Relaxed structures: amorphous Co76B12P12

A learned potential made each cell by melting and quenching, and DFT then relaxed it at 0 K.

A cell of the glass, with its volume free (12 B, 76 Co and 12 P atoms), relaxed in r2SCAN:
100
Lattice="10.079 0 0 0 10.079 0 0 0 10.079" pbc="T T T"
Co 8.813 1.833 0.074
Co 8.911 4.689 0.059
Co 1.19 5.695 0.105
Co 3.225 0.141 0.174
B 1.539 9.022 0.376
Co 0.657 3.389 0.543
Co 7.038 3.352 0.567
B 4.481 8.553 0.609
Co 9.664 9.515 0.57
Co 5.034 1.925 0.778
Co 4.83 4.282 0.838
B 1.992 1.802 0.92
Co 4.798 6.557 0.882
Co 8.872 6.812 0.986
B 6.802 7.07 1.008
B 0.336 1.369 1.068
B 2.774 6.224 1.39
Co 7.036 1.185 1.536
Co 2.561 4.171 1.587
Co 1.013 7.6 1.744
Co 7.46 8.902 1.674
Co 6.852 5.23 2.008
Co 5.042 9.888 2.049
Co 1.487 0.006 2.112
Co 0.257 5.222 2.138
Co 8.841 3.327 2.159
Co 3.353 8.11 2.204
Co 3.299 1.638 2.326
Co 9.102 0.882 2.531
P 9.427 8.704 2.728
Co 0.951 2.461 2.773
P 4.669 3.231 2.806
Co 5.829 7.486 2.804
Co 4.375 5.432 3.015
Co 6.736 2.899 3.322
Co 8.06 6.914 3.312
B 3.464 9.965 3.347
Co 2.135 6.125 3.391
Co 2.737 3.728 3.889
P 8.034 4.668 3.874
Co 2.042 8.602 4.041
Co 7.369 0.351 4.095
P 5.424 9.337 4.068
Co 4.899 1.403 4.211
Co 0.134 7.202 4.211
Co 2.023 0.92 4.325
Co 0.112 4.645 4.329
Co 8.987 2.266 4.48
Co 4.232 7.404 4.567
Co 9.996 9.831 4.579
Co 6.167 5.823 4.679
B 3.476 5.463 4.903
P 1.036 2.795 5.033
B 6.649 1.979 5.07
Co 4.854 3.834 5.13
Co 6.75 8.083 5.213
Co 8.403 6.125 5.641
Co 3.833 9.735 5.598
Co 7.262 3.729 5.719
Co 2.172 6.984 5.717
Co 3.177 2.192 5.815
P 8.354 9.346 5.926
Co 2.028 4.528 6.087
P 1.708 9.452 6.182
P 0.354 5.856 6.279
Co 7.924 1.319 6.478
Co 9.581 3.721 6.51
Co 0.713 1.313 6.606
Co 0.007 8.047 6.619
P 5.042 8.046 6.61
Co 5.421 1.885 6.704
Co 4.209 5.979 6.722
P 5.898 4.613 7.142
Co 6.664 6.675 7.347
Co 3.723 3.735 7.461
B 8.29 7.879 7.466
Co 6.655 9.336 7.511
B 2.056 2.583 7.638
Co 3.123 8.249 7.576
Co 3.015 0.827 7.704
P 9.279 2.134 8.028
Co 1.793 6.318 7.966
Co 9.045 6.022 8.105
Co 7.812 3.78 8.192
Co 9 9.877 8.235
Co 0.974 4.08 8.424
Co 1.342 9.395 8.493
Co 7.002 1.424 8.689
P 4.808 1.2 8.761
Co 5.481 3.367 8.885
Co 5.087 7.598 8.909
Co 1.004 1.509 9.145
Co 3.48 5.274 9.277
Co 0.172 7.629 9.284
Co 7.598 7.999 9.369
Co 3.051 2.776 9.549
Co 6.689 5.588 9.578
Co 2.774 7.617 9.9
Co 5.825 9.723 9.875
B 7.788 10.029 9.968

A cell of the glass, with its volume free (12 B, 76 Co and 12 P atoms), relaxed in r2SCAN:
100
Lattice="10.0661 0 0 0 10.0661 0 0 0 10.0661" pbc="T T T"
Co 6.559 6.684 0.248
Co 9.365 8.236 0.194
Co 8.901 5.718 0.503
Co 1.992 7.602 0.52
Co 6.97 1.872 0.566
P 8.981 3.416 0.602
Co 3.219 3.652 0.556
B 0.797 6.012 0.665
B 5.592 3.588 0.908
Co 9.298 0.987 1.138
B 3.732 6.514 1.126
Co 4.587 1.74 1.299
Co 7.188 9.288 1.257
Co 2.129 1.363 1.522
Co 1.021 9.394 1.483
Co 3.584 9.468 1.548
Co 7.218 4.689 1.914
Co 2.158 5.384 2.008
Co 5.256 7.768 1.991
Co 0.783 3.112 2.095
Co 4.732 5.049 2.066
Co 7.921 7.188 2.075
Co 0.247 7.158 2.213
B 7.445 0.903 2.314
Co 8.437 2.763 2.596
Co 6.102 2.671 2.776
Co 2.623 7.647 2.79
Co 3.319 3.298 2.881
Co 9.522 5.012 2.857
Co 5.572 0.27 3.031
B 3.645 1.232 3.002
Co 9.034 9.297 2.961
P 0.349 1.118 3.072
P 6.35 6.196 3.245
Co 2.232 9.973 3.597
P 4.289 8.719 3.814
P 1.461 4.15 3.911
Co 4.238 6.43 4.043
P 0.732 8.36 4.001
Co 6.876 8.54 4
Co 7.938 0.965 4.218
Co 8.775 6.962 4.327
Co 5.483 4.361 4.357
Co 9.804 2.746 4.533
Co 4.479 2.144 4.582
Co 7.978 4.415 4.568
Co 1.127 6.209 4.552
Co 2.021 2.015 4.82
P 6.591 2.524 4.91
Co 0.152 0.278 5.068
Co 3.286 4.371 5.119
B 8.46 9.285 5.13
Co 2.586 8.078 5.27
Co 6.654 6.259 5.395
Co 3.82 0.136 5.461
Co 5.139 8.063 5.748
Co 6.297 0.256 5.822
B 9.226 3.883 6.105
Co 0.114 8.136 6.131
Co 1.152 4.122 6.225
P 3.941 6.242 6.212
Co 9.364 5.933 6.4
Co 7.624 8.053 6.447
Co 8.031 2.231 6.462
P 3.305 2.553 6.505
Co 5.47 2.793 6.75
Co 1.833 0.301 6.893
Co 0.237 1.989 6.862
Co 7.317 4.587 6.89
Co 1.87 6.431 6.986
Co 8.899 9.998 7.24
Co 3.402 8.531 7.39
Co 3.708 4.53 7.614
P 5.511 9.066 7.619
Co 5.671 6.508 7.738
Co 4.116 0.877 7.808
B 9.069 7.859 7.905
B 6.943 2.909 8.113
Co 9.467 4.175 8.077
B 5.711 4.376 8.058
B 1.447 4.723 8.135
Co 6.639 0.889 8.154
Co 1.967 2.755 8.238
Co 0.888 8.698 8.3
Co 7.999 6.241 8.408
B 2.465 7.508 8.699
Co 0.35 6.475 8.803
Co 8.72 2.13 8.889
Co 7.156 8.463 8.86
Co 0.661 0.789 9.194
Co 5.134 2.727 9.178
Co 2.722 9.633 9.429
P 8.262 0.108 9.51
Co 2.633 5.661 9.467
Co 7.197 4.213 9.556
P 3.184 1.657 9.658
Co 4.905 5.191 9.737
Co 4.354 7.722 9.672
Co 5.345 9.983 10.028
Co 0.87 4.168 10.055

A cell of the glass, with its volume free (12 B, 76 Co and 12 P atoms), relaxed in r2SCAN:
100
Lattice="10.0622 0 0 0 10.0622 0 0 0 10.0622" pbc="T T T"
Co 0.349 9.181 0.016
Co 0.581 3.198 0.082
Co 4.01 5.832 0.248
Co 6.154 4.548 0.441
B 8.276 5.358 0.392
Co 2.671 1.797 0.521
Co 8.267 3.234 0.535
P 2.56 4.088 0.562
Co 6.059 2.102 0.823
Co 1.941 7.489 0.8
P 6.184 6.732 1.134
Co 6.537 8.916 1.235
Co 0.036 5.212 1.267
Co 8.431 7.211 1.345
B 8.595 9.335 1.275
Co 4.579 0.332 1.458
Co 0.196 1.174 1.574
Co 2.262 9.713 1.709
Co 4.274 7.84 1.936
Co 4.145 3.287 2.099
Co 7.645 0.924 2.187
P 9.632 3.273 2.28
Co 7.804 5.009 2.316
Co 2.685 5.699 2.31
Co 0.183 8.787 2.309
Co 1.722 3.196 2.406
B 2.97 1.388 2.462
P 6.245 3.571 2.747
P 0.67 6.683 2.661
Co 5.18 5.601 2.776
P 5.986 9.542 3.248
Co 7.975 8.695 3.269
Co 2.299 8.015 3.431
P 9.393 0.369 3.545
Co 5.57 1.613 3.578
Co 3.847 9.813 3.71
Co 8.087 2.819 3.753
B 3.884 6.806 3.825
Co 1.509 0.325 3.899
P 2.934 4.343 3.901
Co 9.801 4.875 3.877
P 7.955 6.665 3.907
Co 3.058 2.124 4.26
Co 5.818 7.475 4.382
Co 0.513 2.521 4.495
Co 9.99 7.686 4.492
Co 4.867 3.748 4.558
Co 7.594 0.618 4.731
Co 7.028 4.872 4.659
Co 1.901 6.149 4.869
B 4.636 1.769 5.442
B 8.63 3.949 5.375
P 1.656 8.642 5.542
Co 3.747 8.01 5.555
Co 5.555 9.847 5.58
Co 7.946 8.529 5.743
Co 9.898 10.016 5.688
Co 2.277 3.824 5.837
Co 8.968 5.98 5.84
Co 3.096 0.278 5.895
Co 6.524 2.513 5.872
Co 4.148 5.738 5.936
Co 8.87 2.072 6.061
B 5.794 4.604 6.176
B 3.137 2.161 6.433
Co 6.622 6.461 6.462
Co 1.133 1.71 6.737
Co 0.097 3.996 6.681
Co 0.674 7.307 7.016
Co 4.416 3.515 7.1
P 1.787 5.498 7.065
Co 7.584 4.297 7.189
B 4.937 7.294 7.157
Co 7.43 0.662 7.288
Co 5.154 1.309 7.468
P 8.558 7.265 7.529
Co 6.543 8.56 7.592
Co 4.297 9.18 7.617
Co 1.711 9.401 7.726
Co 9.371 9.507 7.907
Co 3.146 7.009 8.055
Co 5.295 5.452 8.215
Co 3.025 1.207 8.253
Co 9.14 2.402 8.316
Co 2.025 3.328 8.272
B 3.382 4.94 8.408
Co 6.702 2.666 8.673
Co 9.346 4.711 8.8
B 1.481 7.781 8.938
Co 0.825 1.097 9.147
Co 7.297 6.32 9.062
Co 1.604 5.571 9.317
Co 6.008 0.096 9.36
Co 9.731 6.977 9.414
Co 5.173 7.738 9.432
Co 4.353 3.319 9.455
Co 7.91 8.599 9.479
B 4.44 1.268 9.714
Co 3.225 9.267 9.717
Co 8.301 0.834 9.892

A cell of the glass, with its volume free (12 B, 76 Co and 12 P atoms), relaxed in r2SCAN:
100
Lattice="10.0745 0 0 0 10.0745 0 0 0 10.0745" pbc="T T T"
Co 6.825 2.814 0.031
Co 6.498 7.862 0.028
B 0.764 6.969 0.097
Co 6.579 0.276 0.287
Co 0.551 1.449 0.313
P 9.094 3.624 0.279
Co 8.846 7.139 0.312
Co 3.147 4.454 0.357
Co 7.262 5.162 0.646
Co 0.707 8.919 0.641
P 4.372 8.186 0.812
Co 0.448 5.16 0.91
Co 8.454 1.611 1.189
Co 8.413 9.222 1.331
Co 2.278 6.859 1.429
Co 2.756 2.143 1.524
Co 5.048 6.204 1.482
Co 4.276 0.194 1.563
B 1.814 0.338 1.557
Co 4.977 3.629 1.796
B 7.049 3.451 2.071
P 1.971 4.08 2.131
Co 6.228 1.556 2.209
Co 0.134 2.943 2.238
Co 7.457 7.097 2.222
Co 9.975 7.284 2.424
Co 8.679 4.837 2.45
Co 6.26 9.162 2.477
Co 0.007 0.491 2.642
P 1.752 8.624 2.709
B 7.949 0.571 2.929
B 4.266 1.773 2.916
Co 3.424 5.405 2.998
Co 3.926 8.033 2.978
Co 6.385 5.108 3.176
Co 2.558 0.5 3.409
Co 0.795 5.34 3.501
Co 8.115 2.577 3.614
B 4.951 6.468 3.649
Co 8.503 8.787 3.627
Co 3.1 3.126 3.79
Co 5.656 2.926 4.04
Co 8.415 6.378 4.304
P 5.01 9.351 4.329
Co 6.714 0.686 4.571
Co 0.695 2.7 4.568
P 9.274 4.321 4.589
Co 2.327 6.862 4.554
Co 0.644 8.846 4.57
Co 9.161 0.673 4.877
Co 4.19 1.232 5.044
Co 4.373 4.82 5.133
P 6.315 6.171 5.161
Co 6.858 8.314 5.188
Co 3.007 9.043 5.254
Co 7.215 4.235 5.432
Co 4.596 7.372 5.492
Co 1.968 4.692 5.57
Co 1.765 0.907 5.748
P 8.968 8.127 5.845
P 3.015 2.824 5.976
Co 0.334 6.398 6.001
Co 7.678 2.146 6.306
B 1.432 8.148 6.274
Co 5.366 2.912 6.402
P 9.904 1.888 6.542
Co 5.188 9.777 6.605
Co 9.534 4.059 6.744
Co 8.01 6.115 6.719
Co 7.694 9.917 6.807
Co 0.06 9.629 6.935
Co 2.705 6.742 7.01
Co 5.431 5.406 7.175
B 1.211 5.089 7.411
Co 6.113 7.782 7.541
B 4.131 8.105 7.47
Co 2.558 9.441 7.485
Co 3.79 1.523 7.686
Co 3.337 4.161 7.784
Co 7.232 3.963 7.933
Co 1.193 1.372 8.096
Co 6.391 1.364 8.166
Co 8.413 8.021 8.202
Co 0.677 7.718 8.254
B 5.254 3.08 8.37
Co 8.857 2.284 8.597
Co 9.517 5.677 8.578
B 6.85 9.39 8.586
P 7.113 6.168 8.746
Co 0.802 3.697 8.914
B 0.948 9.665 8.87
Co 4.447 6.688 9.035
Co 4.756 9.441 8.988
Co 1.99 5.825 9.108
Co 8.912 0.012 9.196
P 2.584 2.547 9.361
Co 2.667 8.08 9.391
Co 5.289 4.615 9.564
Co 2.66 0.344 9.808
Co 4.678 1.917 10.014
